Relaxed surfaces of Nb4As3 (Cmcm)

Miller indices refer to the conventional cell with roughly a = 3.5 Å, b = 14.7 Å, c = 18.8 Å. A slab's termination, or an adsorbate's site, needn't be the most stable one. Unless it was free, the lattice is the bulk crystal's, which may come from another functional.

A (001) slab (24 As and 32 Nb atoms), relaxed in RPBE:
56
Lattice="3.5625 0 0 0 14.8699 0 0 0 33.7192" pbc="T T F"
As 1.781 12.165 7.374
As 1.781 1.391 7.534
Nb 0 14.214 7.684
Nb 0 11.116 9.15
Nb 1.781 3.416 9.348
As 1.781 6.006 9.442
Nb 1.781 0.453 10.018
Nb 0 7.92 9.95
As 0 13.411 10.049
As 1.781 9.79 10.519
As 0 2.287 10.766
Nb 0 4.957 11.247
Nb 1.781 12.299 11.726
Nb 1.781 7.392 11.964
Nb 0 14.848 12.247
Nb 0 9.942 12.554
Nb 1.781 2.497 12.741
As 1.781 5.057 13.426
As 0 12.523 13.684
As 1.781 8.844 14.243
Nb 0 6.865 14.329
As 0 1.469 14.439
Nb 1.781 14.373 14.464
Nb 1.781 11.259 15.121
Nb 0 3.921 15.182
As 0 6.132 16.81
Nb 1.781 8.216 16.77
As 0 10.29 16.846
Nb 0 0.781 16.949
As 1.781 2.855 16.873
As 1.781 13.567 16.909
Nb 1.781 11.356 18.537
Nb 0 3.824 18.598
Nb 0 6.938 19.255
As 1.781 8.904 19.28
Nb 1.781 14.299 19.39
As 0 1.409 19.477
As 1.781 5.088 20.035
As 0 12.492 20.293
Nb 0 9.932 20.978
Nb 1.781 2.507 21.165
Nb 1.781 7.413 21.473
Nb 0 14.827 21.755
Nb 0 4.864 21.994
Nb 1.781 12.392 22.473
As 1.781 9.722 22.954
As 0 2.355 23.2
As 1.781 5.976 23.67
Nb 0 7.888 23.701
Nb 1.781 0.485 23.769
As 0 13.441 24.278
Nb 0 10.851 24.371
Nb 1.781 3.681 24.569
Nb 1.781 6.779 26.035
As 0 8.826 26.185
As 0 4.73 26.345

A (001) slab with H added as an adsorbate (48 As, 1 H and 64 Nb atoms), relaxed in RPBE with the first 62 atoms held:
113
Lattice="7.125 0 0 0 14.8699 0 0 0 33.7192" pbc="T T F"
As 1.781 12.165 6.124
As 5.344 12.165 6.124
As 1.781 1.391 6.284
As 5.344 1.391 6.284
Nb 0 14.214 6.434
Nb 3.563 14.214 6.434
Nb 0 11.116 7.9
Nb 3.563 11.116 7.9
Nb 1.781 3.416 8.098
Nb 5.344 3.416 8.098
As 1.781 6.006 8.192
As 5.344 6.006 8.192
Nb 0 7.92 8.7
Nb 3.563 7.92 8.7
Nb 1.781 0.453 8.768
Nb 5.344 0.453 8.768
As 0 13.411 8.799
As 3.563 13.411 8.799
As 1.781 9.79 9.269
As 5.344 9.79 9.269
As 0 2.287 9.516
As 3.563 2.287 9.516
Nb 0 4.957 9.997
Nb 3.563 4.957 9.997
Nb 1.781 12.299 10.476
Nb 5.344 12.299 10.476
Nb 1.781 7.392 10.714
Nb 5.344 7.392 10.714
Nb 0 14.848 10.997
Nb 3.563 14.848 10.997
Nb 0 9.942 11.304
Nb 3.563 9.942 11.304
Nb 1.781 2.497 11.491
Nb 5.344 2.497 11.491
As 1.781 5.057 12.176
As 5.344 5.057 12.176
As 0 12.523 12.434
As 3.563 12.523 12.434
As 1.781 8.844 12.993
As 5.344 8.844 12.993
Nb 0 6.865 13.079
Nb 3.563 6.865 13.079
As 0 1.469 13.189
As 3.563 1.469 13.189
Nb 1.781 14.373 13.214
Nb 5.344 14.373 13.214
Nb 0 3.921 13.932
Nb 3.563 3.921 13.932
Nb 1.781 11.259 13.871
Nb 5.344 11.259 13.871
Nb 1.781 8.216 15.52
Nb 5.344 8.216 15.52
As 1.781 2.855 15.623
As 5.344 2.855 15.623
As 0 6.132 15.56
As 3.563 6.132 15.56
As 0 10.29 15.596
As 3.563 10.29 15.596
Nb 0 0.781 15.699
Nb 3.563 0.781 15.699
As 1.781 13.567 15.659
As 5.344 13.567 15.659
Nb 3.567 3.827 17.349
Nb 7.12 3.827 17.349
Nb 5.344 11.346 17.294
Nb 1.781 11.352 17.283
Nb 3.566 6.939 18.015
Nb 7.121 6.939 18.015
As 5.344 8.886 17.996
As 1.781 8.915 18.058
Nb 1.781 14.301 18.132
Nb 5.344 14.303 18.133
As 0 1.407 18.228
As 3.562 1.407 18.228
As 1.781 5.084 18.781
As 5.344 5.09 18.804
As 3.574 12.482 19.029
As 7.113 12.482 19.029
Nb 3.685 9.92 19.732
Nb 7.002 9.92 19.732
Nb 1.781 2.511 19.92
Nb 5.344 2.507 19.923
Nb 1.781 7.397 20.22
Nb 5.344 7.454 20.24
Nb 0 14.816 20.498
Nb 3.562 14.816 20.498
Nb 0.01 4.862 20.752
Nb 3.553 4.862 20.752
Nb 1.781 12.416 21.135
Nb 5.344 12.425 21.134
As 1.781 9.685 21.526
As 5.344 9.882 21.908
As 3.564 2.329 21.951
As 7.123 2.329 21.951
As 1.781 6.031 22.436
As 5.344 5.977 22.424
Nb 1.781 0.459 22.519
Nb 5.344 0.46 22.535
Nb 3.628 7.943 22.46
Nb 7.059 7.943 22.46
As 0.001 13.397 22.978
As 3.561 13.397 22.978
Nb 1.781 3.692 23.261
Nb 5.344 3.665 23.303
Nb 0.378 10.824 23.311
Nb 3.184 10.824 23.311
H 1.781 11.396 24.522
Nb 1.781 6.66 24.837
Nb 5.344 6.726 24.807
As 0.045 8.7 25.007
As 3.518 8.7 25.007
As 3.571 4.658 25.091
As 7.116 4.658 25.091

A (001) slab (48 As and 64 Nb atoms), relaxed in RPBE with the first 62 atoms held:
112
Lattice="7.125 0 0 0 14.8699 0 0 0 33.7192" pbc="T T F"
As 1.781 12.165 6.124
As 5.344 12.165 6.124
As 1.781 1.391 6.284
As 5.344 1.391 6.284
Nb 0 14.214 6.434
Nb 3.563 14.214 6.434
Nb 0 11.116 7.9
Nb 3.563 11.116 7.9
Nb 1.781 3.416 8.098
Nb 5.344 3.416 8.098
As 1.781 6.006 8.192
As 5.344 6.006 8.192
Nb 0 7.92 8.7
Nb 3.563 7.92 8.7
Nb 1.781 0.453 8.768
Nb 5.344 0.453 8.768
As 0 13.411 8.799
As 3.563 13.411 8.799
As 1.781 9.79 9.269
As 5.344 9.79 9.269
As 0 2.287 9.516
As 3.563 2.287 9.516
Nb 0 4.957 9.997
Nb 3.563 4.957 9.997
Nb 1.781 12.299 10.476
Nb 5.344 12.299 10.476
Nb 1.781 7.392 10.714
Nb 5.344 7.392 10.714
Nb 0 14.848 10.997
Nb 3.563 14.848 10.997
Nb 0 9.942 11.304
Nb 3.563 9.942 11.304
Nb 1.781 2.497 11.491
Nb 5.344 2.497 11.491
As 1.781 5.057 12.176
As 5.344 5.057 12.176
As 0 12.523 12.434
As 3.563 12.523 12.434
As 1.781 8.844 12.993
As 5.344 8.844 12.993
Nb 0 6.865 13.079
Nb 3.563 6.865 13.079
As 0 1.469 13.189
As 3.563 1.469 13.189
Nb 1.781 14.373 13.214
Nb 5.344 14.373 13.214
Nb 0 3.921 13.932
Nb 3.563 3.921 13.932
Nb 1.781 11.259 13.871
Nb 5.344 11.259 13.871
Nb 1.781 8.216 15.52
Nb 5.344 8.216 15.52
As 1.781 2.855 15.623
As 5.344 2.855 15.623
As 0 6.132 15.56
As 3.563 6.132 15.56
As 0 10.29 15.596
As 3.563 10.29 15.596
Nb 0 0.781 15.699
Nb 3.563 0.781 15.699
As 1.781 13.567 15.659
As 5.344 13.567 15.659
Nb 0 3.824 17.347
Nb 3.562 3.824 17.347
Nb 1.781 11.357 17.289
Nb 5.344 11.357 17.288
Nb 0.001 6.938 18.003
Nb 3.562 6.938 18.003
As 1.781 8.904 18.03
As 5.344 8.904 18.03
Nb 1.781 14.301 18.138
Nb 5.344 14.301 18.139
As 0 1.41 18.229
As 3.563 1.41 18.229
As 1.781 5.088 18.782
As 5.344 5.089 18.781
As 0 12.493 19.045
As 3.563 12.493 19.045
Nb 0 9.932 19.725
Nb 3.563 9.932 19.725
Nb 1.781 2.509 19.919
Nb 5.344 2.511 19.919
Nb 1.781 7.414 20.221
Nb 5.344 7.414 20.221
Nb 0 14.83 20.51
Nb 3.562 14.83 20.51
Nb 0 4.865 20.738
Nb 3.563 4.865 20.738
Nb 1.781 12.399 21.227
Nb 5.344 12.401 21.228
As 1.781 9.724 21.697
As 5.344 9.726 21.7
As -0.001 2.359 21.951
As 3.563 2.359 21.951
As 1.781 5.978 22.418
As 5.344 5.977 22.418
Nb 3.564 7.889 22.448
Nb 7.124 7.889 22.448
Nb 1.781 0.49 22.525
Nb 5.344 0.489 22.525
As 0.001 13.444 23.033
As 3.561 13.444 23.033
Nb 0.002 10.852 23.119
Nb 3.56 10.852 23.119
Nb 1.781 3.685 23.32
Nb 5.344 3.684 23.325
Nb 1.781 6.777 24.783
Nb 5.344 6.784 24.782
As 0.003 8.829 24.932
As 3.559 8.829 24.932
As 0 4.735 25.095
As 3.562 4.735 25.095
